Relaxed crystal structures

Eu2MgSi2O7 (P-421m), relaxed in r2SCAN:
{"group": "P-42_1m", "cell": {"a": 8, "c": 5.149}, "sites": [["Eu", "4e", 0.1644, 0.6644, 0.4913], ["Mg", "2a", 0, 0, 0], ["Si", "4e", 0.3608, 0.8608, 0.0556], ["O", "2c", 0, 0.5, 0.8397], ["O", "4e", 0.359, 0.859, 0.7439], ["O", "8f", 0.0795, 0.1896, 0.8009]]}

Yb2BeSi2O7 (P-421m), relaxed in r2SCAN:
{"group": "P-42_1m", "cell": {"a": 7.43, "c": 5.019}, "sites": [["Yb", "4e", 0.1633, 0.6633, 0.4877], ["Be", "2a", 0, 0, 0], ["Si", "4e", 0.3526, 0.8526, 0.0387], ["O", "2c", 0, 0.5, 0.8376], ["O", "4e", 0.3595, 0.8595, 0.7193], ["O", "8f", 0.0849, 0.1653, 0.8199]]}

CoO (P63mc), relaxed in r2SCAN:
{"group": "P6_3mc", "cell": {"a": 3.188, "c": 5.235}, "sites": [["Co", "2b", "1/3", "2/3", 0], ["O", "2b", "1/3", "2/3", 0.3758]]}

BeMn2Si2O7 (P-421m), relaxed in r2SCAN:
{"group": "P-42_1m", "cell": {"a": 7.263, "c": 4.768}, "sites": [["Mn", "4e", 0.1638, 0.6638, 0.474], ["Be", "2a", 0, 0, 0], ["Si", "4e", 0.3501, 0.8501, 0.0429], ["O", "2c", 0, 0.5, 0.8208], ["O", "4e", 0.3583, 0.8583, 0.7061], ["O", "8f", 0.095, 0.1575, 0.8085]]}

Sr2FeSi2O7 (P-421m), relaxed in r2SCAN:
{"group": "P-42_1m", "cell": {"a": 8.135, "c": 5.106}, "sites": [["Sr", "4e", 0.1668, 0.6668, 0.4925], ["Fe", "2a", 0, 0, 0], ["Si", "4e", 0.3639, 0.8639, 0.0474], ["O", "2c", 0, 0.5, 0.8409], ["O", "4e", 0.3635, 0.8635, 0.7339], ["O", "8f", 0.0796, 0.1947, 0.8085]]}
